Relaxed structures from a DFT study of hexafluoroacetylacetone (enol) adsorbed on bare amorphous InGaZnO4

They can include metastable forms and reference structures, such as a clean host or a free molecule. Learned potentials proposed many of the starting structures, and made any amorphous part.

A slab (C5F6Ga12H8In12O53Zn12), relaxed in r2SCAN+rVV10 with the first 49 atoms held:
108
Lattice="10.829 0 0 0.3179 10.7511 0 0 0 32" pbc="T T F"
H 6.159 1.301 5.038
H 9.985 6.903 5
O 6.706 1.677 5.732
H 1.831 8.44 5.737
O 10.09 6.826 5.95
H 6.772 5.285 6.134
O 8.868 9.608 6.05
O 2.513 8.651 6.381
H 3.297 10.146 6.561
Zn 3.717 7.121 6.902
Zn 6.086 3.032 7.03
O 6.423 4.947 6.963
O 2.601 5.678 7.016
In 7.698 0.346 7.124
Zn 0.766 6.134 7.088
Ga 9.493 8.29 7.071
O 3.888 10.652 7.162
O 5.386 7.717 7.442
O 4.489 2.702 8.114
O 0.259 7.92 8.051
O 1.716 3.176 8.243
Zn 1.709 9.127 8.236
Ga 4.83 9.322 8.173
O 7.258 2.042 8.269
In 2.622 1.39 8.402
H 9.552 5.044 8.396
O 10.501 5.272 8.447
O 8.415 7.617 8.45
O 6.345 10.305 8.376
In 3.377 4.463 8.578
In 6.727 6.307 8.645
O 9.246 10.389 8.787
O 0.994 0.127 8.881
O 3.435 8.629 9.243
In 5.629 1.426 9.6
O 8.09 4.944 9.619
O 4.987 5.459 9.582
Ga 10.218 0.599 9.681
O 9.913 2.411 9.734
Zn 8.079 2.971 9.749
In 10.23 7.105 9.838
In 7.68 9.351 9.783
In 0.573 3.853 9.89
O 3.678 0.929 10.12
O 2.184 5.177 10.183
Zn 4.381 7.154 10.381
O 6.287 7.765 10.385
O 6.467 2.804 10.964
Zn 2.419 8.977 10.968
O 6.56 0.074 10.97
O 0.575 8.459 10.956
O 10.426 5.538 11.198
Zn 5.709 4.569 11.299
O 8.777 8.311 11.321
O 1.522 2.477 11.41
Ga 8.702 4.982 11.426
O 10.005 0.312 11.524
Ga 2.936 1.266 11.81
O 3.211 7.3 11.899
Ga 7.112 7.526 12.135
Ga 10.222 9.303 12.101
In 2.39 5.361 12.227
O 7.181 5.685 12.182
O 9.011 3.371 12.259
O 2.864 10.257 12.289
In 6.45 1.269 12.593
In 10.695 2.031 12.638
O 4.294 4.59 12.619
O 4.383 1.705 12.875
O 5.728 8.438 13.169
Zn 3.833 8.472 13.338
O 1.254 4.652 13.799
O 8.156 7.834 13.823
O 6.564 2.938 13.922
Ga 4.72 3.292 13.864
O 10.678 9.582 13.882
O 1.445 1.489 13.996
Ga 8.319 3.328 14.018
Zn 1.889 10.395 14.029
O 7.6 10.73 14.007
O 9.478 1.955 14.383
Ga 6.916 9.113 14.368
O 2.519 8.722 14.68
Zn 9.107 0.14 14.761
O 8.957 4.873 14.76
Zn 0.802 8.091 14.897
Ga 8.615 6.646 15.114
Ga 10.829 5.005 15.158
In 1.998 3.028 15.265
O 3.945 3.299 15.455
O 10.452 6.805 15.473
O 7.273 6.884 16.346
O 6.815 9.19 16.268
O 0.567 3.859 16.39
H 7.576 9.933 16.44
O 8.874 10.406 16.606
F 0.734 9.646 16.808
C 7.244 8.016 17.089
C 9.295 9.415 17.388
F 4.946 7.613 17.524
C 8.571 8.333 17.715
C 10.7 9.603 17.899
C 6.108 7.874 18.127
H 8.969 7.583 18.383
F 10.544 0.008 18.531
F 0.296 8.616 18.677
F 5.97 9.001 18.837
F 6.384 6.877 18.973

A slab (C5F6Ga12H8In12O53Zn12), relaxed in r2SCAN+rVV10 with the first 49 atoms held:
108
Lattice="10.829 0 0 0.3179 10.7511 0 0 0 32" pbc="T T F"
H 6.159 1.301 5.038
H 9.985 6.903 5
O 6.706 1.677 5.732
H 1.831 8.44 5.737
O 10.09 6.826 5.95
H 6.772 5.285 6.134
O 8.868 9.608 6.05
O 2.513 8.651 6.381
H 3.297 10.146 6.561
Zn 3.717 7.121 6.902
Zn 6.086 3.032 7.03
O 6.423 4.947 6.963
O 2.601 5.678 7.016
In 7.698 0.346 7.124
Zn 0.766 6.134 7.088
Ga 9.493 8.29 7.071
O 3.888 10.652 7.162
O 5.386 7.717 7.442
O 4.489 2.702 8.114
O 0.259 7.92 8.051
O 1.716 3.176 8.243
Zn 1.709 9.127 8.236
Ga 4.83 9.322 8.173
O 7.258 2.042 8.269
In 2.622 1.39 8.402
H 9.552 5.044 8.396
O 10.501 5.272 8.447
O 8.415 7.617 8.45
O 6.345 10.305 8.376
In 3.377 4.463 8.578
In 6.727 6.307 8.645
O 9.246 10.389 8.787
O 0.994 0.127 8.881
O 3.435 8.629 9.243
In 5.629 1.426 9.6
O 8.09 4.944 9.619
O 4.987 5.459 9.582
Ga 10.218 0.599 9.681
O 9.913 2.411 9.734
Zn 8.079 2.971 9.749
In 10.23 7.105 9.838
In 7.68 9.351 9.783
In 0.573 3.853 9.89
O 3.678 0.929 10.12
O 2.184 5.177 10.183
Zn 4.381 7.154 10.381
O 6.287 7.765 10.385
O 6.467 2.804 10.964
Zn 2.419 8.977 10.968
O 0.582 8.461 10.927
O 6.593 0.09 10.979
O 10.427 5.546 11.198
Zn 5.714 4.57 11.294
O 8.777 8.308 11.328
O 1.514 2.492 11.413
Ga 8.694 5.008 11.426
O 10 0.322 11.536
Ga 2.915 1.273 11.793
O 3.191 7.3 11.898
Ga 10.232 9.293 12.056
In 2.373 5.36 12.225
O 7.17 5.704 12.171
Ga 7.083 7.554 12.159
O 9.018 3.407 12.276
O 2.802 10.284 12.277
In 6.371 1.22 12.629
In 10.688 2.078 12.643
O 4.278 4.59 12.595
O 4.332 1.711 12.891
O 5.694 8.538 13.055
Zn 3.833 8.447 13.354
O 1.217 4.638 13.781
O 6.53 2.916 13.904
Ga 4.699 3.317 13.856
O 8.058 7.845 13.865
O 10.637 9.553 13.861
O 1.38 1.504 14.034
Ga 8.274 3.345 14.012
Zn 1.879 10.42 14.027
O 7.432 10.693 14.157
Zn 8.979 0.092 14.386
O 9.39 1.915 14.355
Ga 6.744 9.043 14.492
O 2.478 8.736 14.658
O 8.902 4.879 14.782
Zn 0.807 8.026 14.817
F 5.994 6.022 15
Ga 10.779 4.998 15.138
Ga 8.567 6.673 15.148
In 1.983 3.051 15.279
O 3.924 3.348 15.445
O 10.436 6.804 15.411
O 6.101 8.665 16.124
F 4.282 6.606 16.208
C 5.584 6.325 16.291
O 0.507 3.844 16.365
O 7.778 7.131 16.725
C 6.427 7.515 16.841
F 5.751 5.221 17.003
C 6.061 7.747 18.275
H 8.242 6.68 18.377
H 5.123 8.256 18.442
O 7.985 6.755 19.318
C 6.801 7.375 19.325
C 6.352 7.639 20.743
F 5.16 8.249 20.789
F 6.253 6.492 21.431
F 7.236 8.419 21.384

A slab (C5F6Ga12H8In12O53Zn12), relaxed in r2SCAN+rVV10 with the first 49 atoms held:
108
Lattice="10.829 0 0 0.3179 10.7511 0 0 0 32" pbc="T T F"
H 6.159 1.301 5.038
H 9.985 6.903 5
O 6.706 1.677 5.732
H 1.831 8.44 5.737
O 10.09 6.826 5.95
H 6.772 5.285 6.134
O 8.868 9.608 6.05
O 2.513 8.651 6.381
H 3.297 10.146 6.561
Zn 3.717 7.121 6.902
Zn 6.086 3.032 7.03
O 6.423 4.947 6.963
O 2.601 5.678 7.016
In 7.698 0.346 7.124
Zn 0.766 6.134 7.088
Ga 9.493 8.29 7.071
O 3.888 10.652 7.162
O 5.386 7.717 7.442
O 4.489 2.702 8.114
O 0.259 7.92 8.051
O 1.716 3.176 8.243
Zn 1.709 9.127 8.236
Ga 4.83 9.322 8.173
O 7.258 2.042 8.269
In 2.622 1.39 8.402
H 9.552 5.044 8.396
O 10.501 5.272 8.447
O 8.415 7.617 8.45
O 6.345 10.305 8.376
In 3.377 4.463 8.578
In 6.727 6.307 8.645
O 9.246 10.389 8.787
O 0.994 0.127 8.881
O 3.435 8.629 9.243
In 5.629 1.426 9.6
O 8.09 4.944 9.619
O 4.987 5.459 9.582
Ga 10.218 0.599 9.681
O 9.913 2.411 9.734
Zn 8.079 2.971 9.749
In 10.23 7.105 9.838
In 7.68 9.351 9.783
In 0.573 3.853 9.89
O 3.678 0.929 10.12
O 2.184 5.177 10.183
Zn 4.381 7.154 10.381
O 6.287 7.765 10.385
O 6.467 2.804 10.964
Zn 2.419 8.977 10.968
O 6.565 0.07 11.002
O 0.613 8.399 11.021
O 10.426 5.523 11.201
O 8.838 8.298 11.166
Zn 5.7 4.552 11.297
O 1.515 2.455 11.362
Ga 8.684 5.011 11.414
O 9.992 0.272 11.521
Ga 2.936 1.266 11.808
O 3.262 7.297 11.938
Ga 7.141 7.533 12.117
Ga 10.201 9.242 12.115
In 2.412 5.366 12.222
O 7.148 5.679 12.165
O 8.983 3.404 12.259
O 2.954 10.232 12.266
In 10.649 2.04 12.553
O 4.28 4.546 12.625
In 6.442 1.175 12.679
O 4.377 1.665 12.913
Zn 3.98 8.497 13.334
O 5.877 8.46 13.257
O 8.426 7.825 13.522
O 1.237 4.552 13.761
O 1.422 1.447 13.856
Ga 4.684 3.259 13.884
O 10.733 9.602 13.88
Zn 1.911 10.352 13.934
O 6.539 2.896 13.951
Ga 8.278 3.384 14.006
O 7.674 10.683 14.187
O 9.507 2.049 14.369
Ga 7.175 8.958 14.509
O 2.6 8.726 14.652
Zn 9.207 0.188 14.779
O 8.883 4.96 14.776
Zn 0.895 8.075 14.832
Ga 10.763 5.058 14.933
Ga 8.651 6.832 15.073
In 1.915 2.832 15.258
O 3.821 3.32 15.442
O 10.519 6.815 15.384
O 7.544 7.937 15.983
O 0.516 3.981 16.316
H 10.646 3.413 16.731
O 1.085 1.279 16.779
F 6.688 2.02 16.871
C 9.745 0.247 16.951
C 0.341 0.332 17.052
C 8.951 1.423 17.23
F 0.842 8.691 17.195
O 9.31 2.59 17.271
H 9.624 10.06 17.28
F 7.371 10.677 17.297
F 2.657 9.853 17.495
C 7.453 1.179 17.568
C 1.354 9.855 17.696
F 7.254 1.403 18.872
F 1.114 9.846 19.01

A slab (C5F6Ga12H8In12O53Zn12), relaxed in r2SCAN+rVV10 with the first 49 atoms held:
108
Lattice="10.829 0 0 0.3179 10.7511 0 0 0 32" pbc="T T F"
H 6.159 1.301 5.038
H 9.985 6.903 5
O 6.706 1.677 5.732
H 1.831 8.44 5.737
O 10.09 6.826 5.95
H 6.772 5.285 6.134
O 8.868 9.608 6.05
O 2.513 8.651 6.381
H 3.297 10.146 6.561
Zn 3.717 7.121 6.902
Zn 6.086 3.032 7.03
O 6.423 4.947 6.963
O 2.601 5.678 7.016
In 7.698 0.346 7.124
Zn 0.766 6.134 7.088
Ga 9.493 8.29 7.071
O 3.888 10.652 7.162
O 5.386 7.717 7.442
O 4.489 2.702 8.114
O 0.259 7.92 8.051
O 1.716 3.176 8.243
Zn 1.709 9.127 8.236
Ga 4.83 9.322 8.173
O 7.258 2.042 8.269
In 2.622 1.39 8.402
H 9.552 5.044 8.396
O 10.501 5.272 8.447
O 8.415 7.617 8.45
O 6.345 10.305 8.376
In 3.377 4.463 8.578
In 6.727 6.307 8.645
O 9.246 10.389 8.787
O 0.994 0.127 8.881
O 3.435 8.629 9.243
In 5.629 1.426 9.6
O 8.09 4.944 9.619
O 4.987 5.459 9.582
Ga 10.218 0.599 9.681
O 9.913 2.411 9.734
Zn 8.079 2.971 9.749
In 10.23 7.105 9.838
In 7.68 9.351 9.783
In 0.573 3.853 9.89
O 3.678 0.929 10.12
O 2.184 5.177 10.183
Zn 4.381 7.154 10.381
O 6.287 7.765 10.385
O 6.467 2.804 10.964
Zn 2.419 8.977 10.968
O 6.571 0.073 10.998
O 0.612 8.395 11.035
O 10.428 5.52 11.203
O 8.835 8.292 11.163
O 1.507 2.45 11.295
Zn 5.712 4.559 11.285
Ga 8.691 5.005 11.41
O 9.993 0.256 11.528
Ga 2.924 1.271 11.825
O 3.274 7.303 11.944
Ga 7.161 7.528 12.116
Ga 10.194 9.219 12.142
In 2.434 5.378 12.218
O 7.166 5.674 12.176
O 3.03 10.203 12.249
O 8.986 3.39 12.258
In 10.651 2.043 12.515
O 4.31 4.573 12.627
In 6.43 1.173 12.676
O 4.383 1.696 12.912
O 5.908 8.437 13.266
Zn 4 8.505 13.343
O 8.485 7.825 13.518
O 1.511 1.432 13.672
O 1.28 4.522 13.751
Zn 1.875 10.311 13.834
Ga 4.715 3.288 13.881
O 10.746 9.61 13.9
O 6.566 2.89 13.98
Ga 8.303 3.387 14.003
O 7.675 10.681 14.156
O 9.568 2.088 14.418
Ga 7.213 8.95 14.503
O 2.627 8.755 14.673
Zn 9.202 0.236 14.751
O 8.938 4.955 14.783
Ga 10.824 5.038 14.921
Zn 0.912 8.182 15.049
Ga 8.716 6.833 15.073
In 1.978 2.711 15.182
O 3.828 3.357 15.431
O 10.586 6.787 15.431
O 7.574 7.911 15.968
F 3.615 0.204 16.13
O 0.482 3.796 16.249
O 1.037 0.978 16.373
H 10.587 3.188 16.454
O 9.549 10.489 16.679
C 1.706 10.635 16.875
C 3.214 10.5 17.176
C 0.857 9.59 17.28
C 10.278 9.742 17.352
F 3.605 9.264 17.456
H 1.303 8.806 17.879
F 3.187 0.533 18.227
F 9.708 7.586 18.184
C 9.577 8.899 18.449
F 8.299 9.197 18.562
F 10.172 9.124 19.638

A slab (C5F6Ga12H8In12O53Zn12), relaxed in r2SCAN+rVV10 with the first 49 atoms held:
108
Lattice="10.829 0 0 0.3179 10.7511 0 0 0 32" pbc="T T F"
H 6.159 1.301 5.038
H 9.985 6.903 5
O 6.706 1.677 5.732
H 1.831 8.44 5.737
O 10.09 6.826 5.95
H 6.772 5.285 6.134
O 8.868 9.608 6.05
O 2.513 8.651 6.381
H 3.297 10.146 6.561
Zn 3.717 7.121 6.902
Zn 6.086 3.032 7.03
O 6.423 4.947 6.963
O 2.601 5.678 7.016
In 7.698 0.346 7.124
Zn 0.766 6.134 7.088
Ga 9.493 8.29 7.071
O 3.888 10.652 7.162
O 5.386 7.717 7.442
O 4.489 2.702 8.114
O 0.259 7.92 8.051
O 1.716 3.176 8.243
Zn 1.709 9.127 8.236
Ga 4.83 9.322 8.173
O 7.258 2.042 8.269
In 2.622 1.39 8.402
H 9.552 5.044 8.396
O 10.501 5.272 8.447
O 8.415 7.617 8.45
O 6.345 10.305 8.376
In 3.377 4.463 8.578
In 6.727 6.307 8.645
O 9.246 10.389 8.787
O 0.994 0.127 8.881
O 3.435 8.629 9.243
In 5.629 1.426 9.6
O 8.09 4.944 9.619
O 4.987 5.459 9.582
Ga 10.218 0.599 9.681
O 9.913 2.411 9.734
Zn 8.079 2.971 9.749
In 10.23 7.105 9.838
In 7.68 9.351 9.783
In 0.573 3.853 9.89
O 3.678 0.929 10.12
O 2.184 5.177 10.183
Zn 4.381 7.154 10.381
O 6.287 7.765 10.385
O 6.467 2.804 10.964
Zn 2.419 8.977 10.968
O 6.551 0.069 11.012
O 0.612 8.424 10.982
O 10.412 5.526 11.182
O 8.834 8.312 11.182
Zn 5.698 4.551 11.286
O 1.528 2.438 11.37
Ga 8.684 4.996 11.416
O 10.027 0.327 11.555
Ga 2.932 1.259 11.796
O 3.236 7.295 11.926
Ga 7.143 7.512 12.12
Ga 10.215 9.281 12.06
In 2.389 5.354 12.221
O 7.149 5.658 12.166
O 8.98 3.404 12.3
O 2.948 10.232 12.272
O 4.274 4.565 12.594
In 6.362 1.162 12.696
In 10.719 2.172 12.657
O 4.321 1.682 12.951
O 5.859 8.383 13.254
Zn 3.968 8.462 13.332
O 1.048 4.473 13.532
O 8.41 7.769 13.549
Ga 4.617 3.304 13.889
O 10.701 9.564 13.858
Zn 1.866 10.334 13.903
O 1.361 1.423 13.986
O 6.484 2.885 13.979
Ga 8.228 3.372 14.022
O 7.557 10.611 14.185
O 9.437 2.023 14.439
Zn 9.101 0.173 14.463
Ga 7.122 8.861 14.546
O 2.565 8.702 14.635
Zn 0.868 8.032 14.784
O 8.906 4.89 14.856
Ga 10.814 4.977 14.885
Ga 8.676 6.769 15.088
O 3.701 3.553 15.391
O 10.559 6.744 15.392
In 2.055 2.46 15.602
F 5.094 9.417 15.816
O 7.537 7.833 16.006
O 3.256 0.722 16.345
O 0.622 3.933 16.281
F 9.617 10.243 16.732
H 10.764 3.447 16.755
C 3.235 10.395 16.874
O 0.629 1.41 17.002
C 4.392 9.385 16.982
F 4.009 8.136 17.205
C 0.62 0.215 17.397
C 1.981 10.05 17.402
H 1.83 9.061 17.806
C 10.382 10.485 17.858
F 5.226 9.757 17.955
F 10.407 9.349 18.544
F 9.425 0.655 18.563
